Relaxed surfaces of Lu4Te5 (P-1)

Miller indices refer to the conventional cell with roughly a = 7.3 Å, b = 8.5 Å, c = 9.5 Å, alpha = 102.9°, beta = 82.6°, gamma = 73.2°. A slab's termination, or an adsorbate's site, needn't be the most stable one. Unless it was free, the lattice is the bulk crystal's, which may come from another functional.

A (001) slab (32 Lu and 40 Te atoms), relaxed in r2SCAN with the first 40 atoms held:
72
Lattice="8.479 0 0 -4.1763 14.0868 0 0 0 33.3278" pbc="T T F"
Te 1.096 2.908 12.159
Te 5.264 2.902 12.151
Te 3.176 9.945 12.151
Te -0.992 9.951 12.159
Lu -1.06 4.797 13.058
Lu -3.148 11.841 13.058
Te 1.128 6.646 13.941
Te -0.96 13.689 13.941
Te 5.305 6.686 13.971
Te 3.217 13.729 13.971
Lu 1.053 1.566 14.861
Lu 5.293 1.566 14.861
Lu -1.035 8.609 14.861
Lu 3.205 8.609 14.861
Te 3.193 3.489 15.751
Te 7.37 3.529 15.78
Te 1.105 10.532 15.751
Te 5.282 10.573 15.78
Lu 1.079 5.378 16.664
Lu -1.009 12.421 16.664
Te 1.011 0.223 17.563
Te 5.322 0.23 17.571
Te -1.077 7.267 17.563
Te 3.234 7.273 17.571
Lu 3.169 2.19 18.445
Lu 7.418 2.213 18.444
Lu 1.081 9.234 18.445
Lu 5.33 9.256 18.444
Te 5.296 4.135 19.331
Te 3.208 11.178 19.331
Te 1.06 4.084 19.435
Te -1.028 11.127 19.435
Lu -1.062 6.006 20.321
Lu 3.187 6.029 20.321
Lu -3.151 13.05 20.321
Lu 1.099 13.072 20.321
Te 3.122 0.946 21.195
Te 7.433 0.952 21.203
Te 1.034 7.989 21.195
Te 5.345 7.995 21.203
Lu 3.14 7.115 8.075
Te 1.091 9.242 8.386
Te 5.293 9.229 8.425
Te 3.178 2.209 8.483
Te 7.438 2.426 8.481
Lu 5.192 4.115 9.409
Lu 1.205 4.161 9.368
Lu 3.195 11.049 9.543
Lu -1.002 11.051 9.546
Te 1.105 13.115 10.033
Te -1.048 6.077 10.242
Te -3.137 13.089 10.176
Te 3.216 6.015 10.792
Lu 3.196 0.9 11.143
Lu 7.393 0.956 11.119
Lu 1.046 8.001 11.212
Lu 5.362 8.017 11.251
Lu 3.177 9.842 22.13
Lu 5.286 2.856 22.232
Te -2.988 11.562 22.729
Te -1.052 4.766 23.121
Te 3.153 4.786 23.148
Te 1.091 11.709 23.074
Lu 1.038 6.825 23.804
Lu 5.299 6.785 23.808
Lu -1.008 13.623 23.829
Lu 3.277 13.578 23.788
Te 5.313 1.317 24.828
Te 3.144 8.578 24.983
Te -1.096 8.337 25.273
Lu 5.365 10.429 25.295
Te -3.124 13.342 26.021

A (103) slab (32 Lu and 40 Te atoms), relaxed in r2SCAN:
72
Lattice="8.479 0 0 0.0726 21.2001 0 0 0 24.3699" pbc="T T F"
Te 5.238 1.021 7.237
Te 5.426 9.606 7.171
Te 1.071 1.034 7.442
Te 0.982 5.218 7.518
Te 5.323 5.237 7.504
Te 1.102 13.71 7.531
Te 5.361 13.756 7.523
Te 5.398 18.027 7.525
Te 1.102 9.5 7.601
Te 1.059 18.047 7.571
Lu 7.377 3.088 7.948
Lu 3.177 3.183 7.933
Lu 7.381 7.452 7.893
Lu 3.269 11.569 7.911
Lu 7.457 11.616 7.912
Lu 7.482 15.85 7.977
Lu 3.241 20.086 7.952
Lu 7.456 20.167 7.965
Lu 5.319 13.78 10.55
Lu 1.042 1.001 10.58
Lu 1.072 5.269 10.596
Lu 5.281 5.256 10.562
Lu 1.102 13.724 10.603
Te 3.192 15.883 10.587
Lu 5.316 17.986 10.589
Te 3.206 7.382 10.657
Lu 1.121 9.476 10.684
Lu 1.099 18.038 10.668
Te 3.221 3.078 10.774
Te 7.397 3.125 10.81
Te 7.374 7.442 10.754
Te 3.268 11.575 10.78
Te 7.409 11.579 10.796
Te 3.286 20.171 10.801
Te 7.395 20.176 10.813
Te 7.459 15.879 10.885
Te 5.288 9.499 13.485
Te 0.974 1.1 13.596
Te 5.278 1.053 13.56
Te 0.982 5.207 13.569
Te 5.352 5.202 13.557
Te 0.999 13.804 13.59
Te 5.338 13.799 13.574
Te 5.373 17.936 13.615
Lu 3.168 7.34 13.702
Lu 3.147 15.902 13.686
Te 1.062 17.996 13.713
Lu 3.153 3.177 13.79
Lu 7.431 7.392 13.781
Te 1.076 9.495 13.783
Lu 7.428 11.598 13.82
Lu 3.165 11.654 13.767
Lu 3.196 20.11 13.774
Lu 7.466 20.122 13.808
Lu 1.018 0.995 16.437
Lu 5.297 1.09 16.422
Lu 5.291 5.211 16.405
Lu 1.026 5.292 16.418
Lu 5.265 9.528 16.393
Lu 0.999 13.809 16.459
Lu 5.29 13.762 16.458
Lu 5.366 17.926 16.477
Te 3.208 7.331 16.799
Te 7.349 7.351 16.845
Te 7.386 11.622 16.847
Te 3.166 11.668 16.839
Te 3.166 15.878 16.769
Te 3.124 3.144 16.928
Te 7.424 20.141 16.866
Te 3.285 20.16 16.852
Te 7.436 3.157 17.133
Te 7.32 15.772 17.199

A (100) slab (16 Lu and 20 Te atoms), relaxed in r2SCAN:
36
Lattice="8.479 0 0 -2.1419 9.253 0 0 0 29.036" pbc="T T F"
Te 1.105 4.859 7.516
Te 3.221 1.206 8.823
Lu 1.051 7.472 8.792
Te 7.471 1.318 8.956
Lu -0.659 4.092 9.822
Lu 2.888 4.077 9.771
Te 3.391 7.028 10.325
Te -1.258 7.037 10.372
Lu 1.109 0.789 10.963
Lu 5.346 0.764 10.964
Te 5.341 3.71 11.615
Te 1.206 3.599 12.077
Lu 1.076 6.597 12.33
Lu 5.247 6.599 12.584
Te 3.228 0.249 13.06
Te 7.474 0.268 13.151
Lu 7.358 3.181 13.885
Te 3.077 6.062 14.528
Te -1.043 6.169 14.508
Lu 3.156 9.049 15.151
Te 5.181 2.71 15.885
Te 0.948 2.729 15.976
Lu 5.267 5.632 16.452
Lu 0.958 5.634 16.706
Te 0.828 8.632 16.959
Te 5.173 8.521 17.421
Lu 3.067 2.189 18.073
Lu 7.309 2.214 18.072
Te 3.292 5.194 18.664
Te 7.122 5.203 18.711
Lu 2.693 8.139 19.214
Lu -0.854 8.154 19.265
Te 5.184 1.66 20.08
Te 0.955 1.772 20.213
Lu 0.984 4.758 20.244
Te 0.93 7.372 21.52

A (1-10) slab (24 Lu and 30 Te atoms), relaxed in r2SCAN with the first 18 atoms held:
54
Lattice="9.4977 0 0 0.9326 12.6651 0 0 0 28.2718" pbc="T T F"
Te 2.347 12.553 12.11
Lu 5.185 11.642 12.354
Te 8.071 10.777 12.55
Lu 1.422 9.799 12.79
Te 4.271 8.822 13.031
Lu 7.157 7.957 13.227
Te 9.995 7.046 13.471
Te 6.129 5.22 13.909
Lu 9.038 4.302 14.123
Te 2.405 3.427 14.348
Lu 5.202 2.448 14.576
Te 8.084 1.523 14.75
Lu 1.446 0.601 15.036
Te 5.238 12.345 15.321
Lu 8.12 11.419 15.495
Te 1.42 10.44 15.723
Lu 4.284 9.565 15.948
Te 7.193 8.647 16.162
Te 0.625 5.405 7.537
Te 6.089 3.768 7.912
Lu 3.193 4.27 8.272
Te 7.861 0.038 8.355
Te 2.237 1.59 8.508
Lu 8.96 2.822 8.49
Lu 5.158 1.059 8.951
Te 5.248 10.877 9.323
Te 1.427 9.11 9.758
Lu 8.139 10.177 9.756
Te 7.106 7.306 10.16
Lu 4.224 8.293 10.269
Lu 0.468 6.324 10.456
Lu 6.161 4.477 10.904
Te 3.324 5.469 10.941
Te 8.99 3.511 11.278
Lu 2.406 2.59 11.443
Te 5.33 1.701 11.737
Te 3.273 6.814 16.41
Te 9.025 5.084 16.971
Lu 6.102 5.952 16.974
Lu 2.372 4.104 17.348
Te 5.199 3.03 17.447
Lu 8.115 2.292 17.834
Te 1.441 1.309 18.023
Lu 1.472 11.156 18.465
Te 8.142 12.191 18.501
Lu 7.163 9.471 18.859
Te 4.295 10.326 18.959
Lu 3.308 7.484 19.207
Te 9.995 8.588 19.744
Lu 9.016 5.68 19.769
Lu 5.27 4.276 19.99
Te 6.219 6.954 20.002
Te 2.367 4.836 20.345
Te 7.859 3.138 20.753
